Relaxed structures from a DFT study of the aqueous equilibrium [In(NO3)(H2O)5]²⁺ ⇌ [In(NO3)(OH)(H2O)4]⁺ + H⁺; ligand, in any protonation state: nitrate

They can include metastable forms and fragments. Learned potentials proposed many of the starting structures.

A dissolved species (10 H, 1 In, 1 N and 8 O atoms, charge +2, singlet), relaxed in B3LYP-D4 in a continuum of water:
20
pbc="F F F"
In -0.111 -0.046 -0.183
O 1.061 -0.541 1.607
N 1.327 0.224 2.615
O 1.004 1.419 2.586
O 1.901 -0.282 3.571
O 0.017 2.109 0.146
O 1.726 -0.017 -1.395
O -1.949 -0.025 1.023
O -0.311 -2.223 -0.384
O -1.308 0.266 -2.007
H -0.884 -0.024 -2.835
H 0.331 -2.749 0.126
H 0.573 2.59 -0.493
H -2.498 -0.826 0.949
H 1.888 -0.825 -1.915
H 1.803 0.727 -2.019
H -2.544 0.73 0.866
H 0.441 2.206 1.031
H -2.189 -0.15 -1.993
H -0.279 -2.562 -1.297

A dissolved species (8 H, 1 In, 1 N and 7 O atoms, charge +2, singlet), relaxed in B3LYP-D4 in a continuum of water:
17
pbc="F F F"
In -0.007 -0.006 0.001
O -1.487 -0.146 -1.716
N -1.182 -1.354 -2.01
O -0.276 -1.873 -1.272
O -1.709 -1.955 -2.913
O -0.349 2.09 0.444
O 1.589 0.631 -1.347
O 1.443 -0.797 1.407
O -1.56 -0.673 1.382
H -0.688 2.283 1.338
H 2.099 -0.096 -1.747
H -2.472 -0.542 1.065
H 1.151 -0.854 2.335
H -1.519 -0.281 2.273
H 2.241 1.242 -0.957
H 2.308 -0.346 1.412
H 0.418 2.677 0.306

A dissolved species (10 H, 1 In, 1 N and 8 O atoms, charge +2, singlet), relaxed in B3LYP-D4 in a continuum of water:
20
pbc="F F F"
In 0.023 -0.13 -0.236
O 1.109 -0.495 1.634
N 1.271 0.312 2.633
O 0.931 1.498 2.529
O 1.767 -0.147 3.654
O 0.116 2.041 -0.018
O 1.928 -0.088 -1.33
O -1.895 -0.214 0.856
O 0.045 -2.315 -0.442
O -1.085 -0.049 -2.138
H -0.583 0.309 -2.893
H 0.128 -2.813 0.391
H -0.72 2.513 -0.18
H -2.386 0.627 0.879
H 2.094 0.72 -1.846
H 2.072 -0.836 -1.937
H -2.524 -0.886 0.539
H 0.362 2.198 0.924
H -1.926 0.442 -2.111
H -0.726 -2.687 -0.907

A dissolved species (10 H, 1 In, 1 N and 8 O atoms, charge +2, singlet), relaxed in B3LYP-D4 in a continuum of water:
20
pbc="F F F"
In -0.21 -0.069 -0.092
O 0.801 -0.521 1.791
N 1.607 0.256 2.443
O 1.733 1.437 2.099
O 2.211 -0.229 3.391
O -0.187 2.098 0.225
O 1.726 0.036 -1.146
O -2.138 -0.108 0.965
O -0.332 -2.252 -0.301
O -1.253 0.195 -2.011
H -2.141 -0.203 -2.056
H 0.35 -2.761 0.175
H 0.031 2.625 -0.564
H -2.675 -0.908 0.821
H 1.893 -0.677 -1.788
H 1.895 0.872 -1.616
H -2.722 0.65 0.78
H 0.515 2.274 0.891
H -0.768 -0.13 -2.791
H -0.335 -2.585 -1.216

A dissolved species (10 H, 1 In, 1 N and 8 O atoms, charge +2, singlet), relaxed in B3LYP-D4 in a continuum of water:
20
pbc="F F F"
In -0.026 0.076 0.033
O -2.258 0.574 -0.283
N -2.131 1.192 -1.393
O -0.945 1.279 -1.826
O -3.085 1.659 -1.981
O -0.558 -1.886 -0.8
O 0.405 2.083 0.79
O -0.965 -0.333 2.022
O 1.698 -0.726 1.238
O 1.597 0.199 -1.491
H 0.194 -2.483 -0.967
H -1.202 -2.397 -0.276
H 0.729 2.11 1.708
H 1.038 2.599 0.259
H -1.895 -0.619 2.008
H -0.495 -0.961 2.597
H 2.577 -0.394 0.983
H 1.771 -1.697 1.246
H 2.254 -0.518 -1.453
H 1.298 0.245 -2.416

A dissolved species (12 H, 1 In, 1 N and 9 O atoms, charge +2, singlet), relaxed in B3LYP-D4 in a continuum of water:
23
pbc="F F F"
In -0.129 0.074 -0.094
O 2.175 -1.02 1.576
N 2.636 0.043 1.151
O 1.874 0.805 0.429
O 3.78 0.426 1.372
O -0.717 2.263 0.15
O -0.811 -1.973 0.676
O 0.277 1.114 -2.103
O -2.095 -0.126 -1.107
O -0.532 0.391 2.128
O 0.965 -1.511 -1.302
H -0.053 -0.243 2.691
H -1.226 2.482 0.949
H -2.492 0.717 -1.39
H 0.231 0.532 -2.88
H 1.684 -1.152 -1.85
H -1.535 -1.936 1.324
H 1.151 1.54 -2.146
H -1.208 2.643 -0.597
H -2.778 -0.591 -0.593
H -1.468 0.318 2.385
H -1.107 -2.591 -0.014
H 1.378 -2.203 -0.756

A dissolved species (12 H, 1 In, 1 N and 9 O atoms, charge +2, singlet), relaxed in B3LYP-D4 in a continuum of water:
23
pbc="F F F"
In -0.131 -0.053 -0.052
O 1.859 -0.475 0.777
N 2.633 0.517 1.097
O 2.209 1.667 0.969
O 3.755 0.248 1.514
O -0.895 2.098 -0.065
O -0.754 -1.995 0.957
O 0.918 1.031 -1.743
O -2.026 -0.31 -1.19
O -0.538 0.544 2.114
O 0.44 -1.769 -1.483
H -0.119 -0.057 2.754
H -1.254 2.389 -0.921
H -2.707 0.362 -1.01
H 1.595 0.495 -2.19
H 0.247 -1.597 -2.42
H -1.51 -1.926 1.565
H 1.379 1.833 -1.44
H -1.577 2.313 0.594
H -2.456 -1.174 -1.067
H -1.479 0.575 2.359
H -0.971 -2.708 0.333
H 1.382 -2.008 -1.449

A dissolved species (12 H, 1 In, 1 N and 9 O atoms, charge +2, singlet), relaxed in B3LYP-D4 in a continuum of water:
23
pbc="F F F"
In -0.111 -0.111 -0.108
O 1.918 -0.281 0.679
N 2.488 0.76 1.208
O 1.844 1.807 1.302
O 3.646 0.637 1.589
O -0.909 2.031 0.022
O -0.787 -2.123 0.717
O 0.843 1.093 -1.781
O -1.969 -0.378 -1.272
O -0.658 0.126 2.118
O 0.782 -1.612 -1.628
H -1.614 0.085 2.291
H -0.256 2.597 0.472
H -2.373 0.447 -1.596
H 1.122 0.524 -2.519
H 0.118 -2.152 -2.09
H -0.572 -2.9 0.174
H 0.292 1.795 -2.165
H -1.721 2.101 0.553
H -2.675 -0.865 -0.812
H -0.364 0.982 2.476
H -0.459 -2.32 1.611
H 1.413 -2.244 -1.242

A dissolved species (10 H, 1 In, 1 N and 8 O atoms, charge +2, singlet), relaxed in B3LYP-D4 in a continuum of water:
20
pbc="F F F"
In -0.099 0.204 -0.181
O -1.506 -0.824 1.125
N -1.144 -1.687 2.027
O 0.056 -1.94 2.171
O -2.029 -2.207 2.694
O -1.235 2.039 0.243
O 1.352 0.627 1.425
O 1.186 1.408 -1.5
O -1.51 -0.131 -1.835
O 0.889 -1.679 -0.775
H -1.831 1.977 1.01
H 2.255 0.828 1.12
H 1.056 -2.261 -0.01
H 0.96 1.35 -2.446
H -1.194 -0.73 -2.534
H 1.429 -0.133 2.032
H 1.744 -1.567 -1.226
H -0.694 2.837 0.383
H 2.139 1.217 -1.437
H -1.825 0.674 -2.285

A dissolved species (10 H, 1 In, 1 N and 8 O atoms, charge +2, singlet), relaxed in B3LYP-D4 in a continuum of water:
20
pbc="F F F"
In -0.06 0.256 -0.1
O -1.317 -1.418 -0.713
N -1.295 -2.604 -0.185
O -0.664 -2.794 0.86
O -1.918 -3.486 -0.761
O -0.08 -0.313 2.018
O 1.227 2.004 0.288
O 1.745 -0.947 -0.51
O -0.165 0.923 -2.188
O -1.865 1.459 0.248
H 0.743 -0.115 2.501
H 2.075 1.805 0.724
H -1.993 1.775 1.16
H 0.561 1.513 -2.458
H 2.042 -1.491 0.241
H 0.813 2.715 0.81
H 2.525 -0.446 -0.809
H -0.207 -1.284 2.058
H -1.964 2.236 -0.331
H -0.203 0.212 -2.852

A dissolved species with 12 outer waters (34 H, 1 In, 1 N and 20 O atoms, charge +2, singlet), relaxed in B3LYP-D4 in a continuum of water:
56
pbc="F F F"
In -1.109 -0.032 0.027
O -3.264 0.36 -0.367
N -3.709 1.152 -1.289
O -2.908 1.733 -2.02
O -4.929 1.281 -1.384
O -1.557 -2.026 -0.728
O -0.749 2.091 0.366
O -1.876 -0.286 2.088
O 0.816 -0.775 0.797
O -0.116 0.263 -1.919
H -0.775 -2.378 -1.225
H -1.873 -2.695 -0.052
H -0.723 2.314 1.333
H 0.108 2.357 -0.072
H -2.766 -0.73 2.113
H -1.24 -0.791 2.663
H 1.613 -0.179 0.716
H 0.754 -1.044 1.751
H 0.333 -0.586 -2.172
H 0.574 0.974 -1.817
O -1.021 2.237 3.03
H -1.579 1.438 2.925
H -1.596 2.917 3.414
O 1.454 2.276 -1.103
H 1.856 3.041 -1.58
H 2.153 1.861 -0.546
O 2.454 4.419 -2.486
H 3.091 4.175 -3.176
H 2.925 5.068 -1.939
O 0.239 -1.271 3.373
H 0.602 -0.485 3.872
H 0.397 -2.06 3.913
O 0.639 -2.301 -2.277
H 1.48 -2.606 -1.904
H 0.558 -2.729 -3.173
O -4.262 -1.398 1.634
H -4.355 -0.824 0.848
H -5.071 -1.282 2.155
O 2.978 0.795 0.605
H 3.771 0.334 0.29
H 3.209 1.157 1.496
O -2.663 -3.608 1.071
H -2.116 -3.782 1.853
H -3.32 -2.937 1.362
O 1.068 1.033 4.447
H 1.906 1.3 4.011
H 0.371 1.572 4.011
O 3.455 1.758 3.125
H 3.61 2.716 3.154
H 4.237 1.367 3.547
O 0.29 -3.368 -4.713
H 0.563 -4.294 -4.804
H 0.808 -2.876 -5.396
O 1.705 -1.942 -6.599
H 2.419 -1.416 -6.204
H 1.144 -1.29 -7.047

A dissolved species with 12 outer waters (34 H, 1 In, 1 N and 20 O atoms, charge +2, singlet), relaxed in B3LYP-D4 in a continuum of water:
56
pbc="F F F"
In 0.973 -0.093 0.268
O 2.036 -2.215 2.465
N 2.931 -1.379 2.339
O 2.748 -0.361 1.565
O 4.012 -1.457 2.925
O 0.861 1.863 1.259
O 2.409 0.837 -1.188
O -0.621 -0.673 1.63
O 1.237 -2.082 -0.516
O -0.538 0.423 -1.307
H -1.269 -0.26 -1.377
H 2.2 -2.386 -0.533
H -0.066 2.011 1.607
H -1.2 -1.435 1.339
H 2.135 0.553 -2.099
H 2.272 1.821 -1.165
H -1.195 0.111 1.842
H 1.092 2.595 0.633
H -0.076 0.382 -2.184
H 0.844 -2.249 -1.416
O 1.118 0 -3.418
H 1.088 0.355 -4.318
H 0.833 -0.942 -3.466
O -2.134 -2.705 0.83
H -2.956 -2.812 1.379
H -1.674 -3.558 0.863
O 3.757 -2.8 -0.458
H 4.018 -3.408 -1.165
H 4.263 -1.964 -0.626
O -2.241 -1.577 -1.62
H -2.314 -2.046 -0.75
H -3.144 -1.455 -1.95
O 1.571 3.39 -0.839
H 2 4.258 -0.888
H 0.662 3.491 -1.212
O -1.077 3.151 -1.513
H -1.366 3.346 -2.417
H -0.987 2.171 -1.473
O -1.638 1.753 2.138
H -2.24 2.277 1.552
H -1.829 2.024 3.068
O -3.064 3.303 0.415
H -2.42 3.316 -0.332
H -3.869 2.91 0.046
O -4.369 -2.965 2.336
H -5.162 -2.603 1.909
H -4.299 -2.476 3.172
O 0.034 -2.439 -2.884
H 0.022 -3.319 -3.291
H -0.888 -2.252 -2.583
O 4.933 -0.366 -0.807
H 4.117 0.159 -0.961
H 5.458 -0.259 -1.614
O -2.067 2.432 4.764
H -2.963 2.227 5.077
H -1.959 3.379 4.946

A dissolved species with 12 outer waters (36 H, 1 In, 1 N and 21 O atoms, charge +2, singlet), relaxed in B3LYP-D4 in a continuum of water:
59
pbc="F F F"
In 0.872 -0.057 0.678
O 2.638 0.195 2.01
N 3.76 0.561 1.475
O 3.768 0.904 0.291
O 4.762 0.551 2.185
O 0.837 2.224 0.683
O 0.351 -2.038 1.776
O 1.23 0.649 -1.46
O -1.146 -0.335 -0.105
O -0.171 0.595 2.652
O 2.218 -1.663 -0.182
H -0.643 -0.118 3.111
H 0.055 2.57 1.178
H -1.544 0.496 -0.498
H 0.878 0.049 -2.169
H 2.583 -1.519 -1.096
H 0.899 -2.113 2.604
H 2.175 0.759 -1.65
H 0.71 2.595 -0.225
H -1.188 -1.084 -0.774
H -0.844 1.305 2.48
H -0.603 -2.082 2.021
H 1.764 -2.537 -0.235
O 2.148 -1.994 3.757
H 2.535 -1.181 3.376
H 1.857 -1.742 4.647
O -2.723 4.779 3.099
H -3.656 4.661 3.336
H -2.704 5.604 2.588
O 0.033 3.418 -1.669
H 0.417 3.151 -2.541
H -0.027 4.386 -1.684
O 3.064 -1.491 -2.748
H 2.173 -1.473 -3.159
H 3.459 -2.332 -3.023
O -3.492 -3.337 -0.344
H -3.239 -2.871 0.485
H -4.356 -2.971 -0.586
O 0.63 -3.892 -0.216
H 0.426 -3.564 0.686
H 0.853 -4.832 -0.132
O -1.621 2.64 1.796
H -2.049 3.416 2.231
H -2.048 2.503 0.923
O -2.39 -1.895 1.805
H -2.165 -1.136 1.223
H -2.918 -1.529 2.531
O 0.366 -1.047 -3.358
H -0.036 -0.718 -4.176
H -0.321 -1.596 -2.913
O -1.243 -2.477 -1.66
H -2.124 -2.809 -1.359
H -0.591 -3.074 -1.223
O -2.137 1.99 -0.868
H -1.421 2.55 -1.263
H -2.901 2.059 -1.459
O 1.117 2.546 -4.027
H 0.624 2.773 -4.831
H 1.101 1.576 -3.994

A dissolved species (9 H, 1 In, 1 N and 8 O atoms, charge +1, singlet), relaxed in B3LYP-D4 in a continuum of water:
19
pbc="F F F"
In 0.127 -0.225 -0.607
O -1.176 0.047 1.19
N -0.886 0.6 2.315
O 0.199 1.189 2.454
O -1.709 0.521 3.222
O 1.269 1.603 -0.019
O -1.518 0.976 -1.559
O 1.454 -1.404 0.78
O 1.075 -0.677 -2.362
O -1.208 -2.013 -0.836
H 1.038 1.75 0.927
H 1.003 2.406 -0.499
H -1.251 1.422 -2.382
H -1.901 1.668 -0.991
H 1.63 -0.971 1.634
H 2.327 -1.601 0.399
H 1.9 -0.171 -2.422
H -1.612 -2.337 -0.012
H -0.761 -2.781 -1.232

A dissolved species (7 H, 1 In, 1 N and 7 O atoms, charge +1, singlet), relaxed in B3LYP-D4 in a continuum of water:
16
pbc="F F F"
In -0.351 -0.213 -0.093
O 0.664 -0.915 -2.077
N 1.735 -0.273 -1.846
O 1.748 0.391 -0.753
O 2.683 -0.284 -2.602
O -0.931 1.696 -1.105
O -0.122 0.951 1.774
O -2.119 -1.184 -0.315
O 0.749 -1.861 0.949
H -1.829 2.004 -0.892
H 0.208 -2.352 1.592
H -0.233 0.436 2.593
H -2.701 -0.981 0.434
H 1.553 -1.588 1.426
H -0.714 1.72 1.853
H -0.339 2.452 -0.938

A dissolved species (9 H, 1 In, 1 N and 8 O atoms, charge +1, singlet), relaxed in B3LYP-D4 in a continuum of water:
19
pbc="F F F"
In -0.44 -0.182 0.462
O 1.317 1.307 -2.02
N 1.867 0.232 -1.731
O 1.423 -0.472 -0.75
O 2.835 -0.196 -2.352
O -0.355 2.01 0.025
O 1.072 0.013 2.116
O -0.176 -2.399 0.638
O -2.08 -0.245 1.683
O -1.476 -0.429 -1.52
H 0.749 0.512 2.887
H 0.159 -2.848 -0.158
H -1.14 0.16 -2.219
H -2.525 0.616 1.667
H 0.023 2.543 0.746
H 0.264 2.091 -0.738
H 1.908 0.436 1.855
H -0.99 -2.871 0.889
H -2.436 -0.276 -1.481

A dissolved species (7 H, 1 In, 1 N and 7 O atoms, charge +1, singlet), relaxed in B3LYP-D4 in a continuum of water:
16
pbc="F F F"
In 0.306 -0.046 0.303
O -1.621 1.022 -0.331
N -1.683 1.775 0.699
O -2.577 2.577 0.86
O -0.74 1.62 1.54
O 1.898 -0.448 1.496
O 1.257 1.567 -0.928
O -1.128 -1.504 1.211
O 0.218 -1.267 -1.541
H 2.488 -1.068 1.039
H 0.806 1.766 -1.768
H 0.911 -1.065 -2.195
H -1.865 -1.779 0.637
H 2.189 1.401 -1.154
H -0.711 -2.323 1.529
H 0.253 -2.229 -1.396

A dissolved species (9 H, 1 In, 1 N and 8 O atoms, charge +1, singlet), relaxed in B3LYP-D4 in a continuum of water:
19
pbc="F F F"
In 0.481 -0.059 -0.281
O -1.432 -0.158 -1.491
N -2.643 0.103 -1.162
O -2.942 0.265 0.036
O -3.484 0.182 -2.054
O 0.112 2.146 -0.047
O 2.155 -0.102 1.229
O -0.764 -0.185 1.539
O 0.473 -2.308 -0.317
O 1.688 -0.008 -1.926
H 1.772 0.905 -2.244
H 3.007 0.2 0.87
H -0.711 -1.044 1.991
H 0.8 2.709 -0.441
H 1.334 -2.716 -0.119
H -0.163 -2.725 0.29
H 0.013 2.45 0.872
H 2.002 0.428 2.031
H -1.697 -0.082 1.223

A dissolved species (11 H, 1 In, 1 N and 9 O atoms, charge +1, singlet), relaxed in B3LYP-D4 in a continuum of water:
22
pbc="F F F"
In 0.248 0.371 0.122
O -1.371 -0.58 -1.031
N -1.975 -1.699 -0.805
O -1.648 -2.389 0.17
O -2.861 -2.03 -1.586
O 1.204 -1.78 0.382
O -0.679 -0.477 2.112
O 1.579 -0.141 -1.728
O -1.416 1.799 0.882
O 1.704 1.4 1.129
O -0.182 2.01 -1.51
H 1.704 -1.846 1.214
H 0.471 -2.418 0.471
H -1.135 -1.307 1.878
H 0.019 -0.736 2.737
H 2.213 -0.843 -1.503
H 2.107 0.601 -2.067
H -1.336 2.709 0.551
H -1.458 1.862 1.85
H 2.566 1.206 0.729
H -0.311 1.649 -2.404
H 0.554 2.64 -1.593

A dissolved species (9 H, 1 In, 1 N and 8 O atoms, charge +1, singlet), relaxed in B3LYP-D4 in a continuum of water:
19
pbc="F F F"
In 0.224 0.238 0.495
O 1.429 0.235 -1.421
N 1.07 -0.032 -2.623
O -0.053 -0.523 -2.842
O 1.86 0.208 -3.532
O -1.019 -0.126 2.326
O 1.347 -1.63 1.067
O -1.255 -1.07 -0.498
O 1.5 1.508 1.455
O -1.093 1.841 -0.384
H -1.959 -0.315 2.158
H -1.004 0.604 2.97
H 1.578 -2.198 0.311
H 0.877 -2.205 1.696
H -0.991 -1.056 -1.453
H -1.209 -1.999 -0.211
H 1.78 2.206 0.843
H -1.043 2.689 0.09
H -2.039 1.624 -0.446

A dissolved species (9 H, 1 In, 1 N and 8 O atoms, charge +1, singlet), relaxed in B3LYP-D4 in a continuum of water:
19
pbc="F F F"
In 0.329 -0.061 0.461
O -0.398 2.019 -0.039
N -0.502 2.591 -1.184
O -1.05 3.69 -1.235
O -0.052 2.031 -2.199
O 0.67 -2.279 0.639
O -1.452 -0.691 -0.74
O 1.789 0.497 1.778
O -1.182 0.001 2.115
O 1.499 -0.083 -1.441
H 1.079 0.62 -1.991
H 1.251 -2.517 1.382
H -0.132 -2.821 0.744
H -1.499 -0.257 -1.611
H -1.504 -1.647 -0.918
H 2.623 0.634 1.303
H -0.869 -0.368 2.959
H -2.024 -0.446 1.921
H 1.426 -0.911 -1.946

A dissolved species with 12 outer waters (33 H, 1 In, 1 N and 20 O atoms, charge +1, singlet), relaxed in B3LYP-D4 in a continuum of water:
55
pbc="F F F"
In -0.178 0.366 -0.038
O -1.43 0.561 1.824
N -1.515 1.482 2.703
O -0.887 2.54 2.569
O -2.246 1.274 3.68
O 0.642 2.414 0.215
O -1.916 1.313 -0.999
O 1.584 -0.238 1.131
O 0.679 -0.117 -1.894
O -1.075 -1.673 0.226
H 0.149 2.834 0.948
H 0.537 2.975 -0.605
H -1.774 1.41 -1.969
H -2.861 1.023 -0.824
H 1.403 -0.336 2.111
H 1.946 -1.123 0.816
H 1.624 0.136 -1.827
H -0.895 -2.041 1.14
H -0.635 -2.275 -0.431
O 0.488 -2.744 -1.669
H 0.286 -3.254 -2.466
H 0.6 -1.784 -1.943
O 2.535 -2.538 0.22
H 3.342 -2.276 -0.284
H 1.878 -2.775 -0.471
O 0.545 3.654 -2.142
H 0.072 3.003 -2.721
H 0.104 4.508 -2.269
O 3.289 0.772 -1.204
H 2.978 0.852 -0.287
H 3.35 1.696 -1.555
O -4.394 0.642 -0.417
H -4.313 -0.266 -0.032
H -4.967 0.545 -1.193
O 4.666 -1.584 -1.274
H 5.509 -1.511 -0.803
H 4.304 -0.666 -1.301
O 3.287 3.315 -2.202
H 3.621 3.374 -3.11
H 2.322 3.507 -2.268
O -3.83 -1.756 0.717
H -4.276 -2.561 0.412
H -2.897 -1.833 0.417
O -3.248 -1.501 3.45
H -3 -0.561 3.556
H -3.583 -1.566 2.528
O -0.818 -2.474 2.768
H -1.716 -2.204 3.105
H -0.722 -3.416 2.972
O 0.942 -0.596 3.683
H 1.65 -0.971 4.229
H 0.329 -1.347 3.491
O -0.654 1.574 -3.397
H -0.075 0.863 -2.982
H -0.758 1.357 -4.335

A dissolved species with 12 outer waters (35 H, 1 In, 1 N and 21 O atoms, charge +1, singlet), relaxed in B3LYP-D4 in a continuum of water:
58
pbc="F F F"
In 1.439 -0.128 -0.252
O 0.828 -0.786 -3.205
N 0.67 -1.875 -2.643
O 0.964 -1.985 -1.394
O 0.245 -2.874 -3.225
O 2.772 -1.774 0.845
O -0.01 -1.111 1.316
O 3.426 -0.352 -1.347
O -0.635 0.355 -0.886
O 1.908 1.219 1.285
O 1.728 1.819 -1.608
H 3.032 -1.369 1.712
H 2.232 -2.562 1.082
H 0.296 -2.003 1.631
H -0.16 -0.568 2.106
H 3.917 -1.022 -0.842
H 3.973 0.478 -1.337
H -0.782 1.031 -1.598
H -1.253 0.617 -0.151
H 2.547 1.868 0.95
H 1.461 1.631 -2.523
H 1.144 2.566 -1.302
O -2.336 1.29 0.979
H -2.709 0.629 1.608
H -1.666 1.839 1.452
O -2.383 -2.216 0.269
H -1.562 -1.723 0.481
H -2.746 -1.796 -0.551
O 4.481 2.123 -1.429
H 4.771 2.478 -0.575
H 3.521 2.322 -1.48
O -3.746 1.635 -1.311
H -3.339 1.627 -0.41
H -4.602 2.08 -1.221
O -1.379 2.324 -2.598
H -2.301 2.226 -2.271
H -0.981 3.01 -2.023
O 0.892 -3.617 1.651
H 0.219 -4.083 1.085
H 0.928 -4.096 2.492
O -3.558 -0.776 2.329
H -3.228 -1.411 1.649
H -3.193 -1.096 3.168
O -0.193 2.749 1.779
H -0.054 3.26 2.59
H 0.613 2.155 1.674
O 0.101 3.785 -0.726
H -0.051 3.549 0.224
H 0.446 4.69 -0.732
O -1.027 -4.583 0.009
H -1.563 -5.317 0.345
H -1.617 -3.789 0.044
O -3.452 -1.042 -1.975
H -3.647 -0.096 -1.777
H -4.305 -1.431 -2.217
O 3.157 -0.296 3.093
H 2.718 0.381 2.504
H 4.05 0.041 3.257
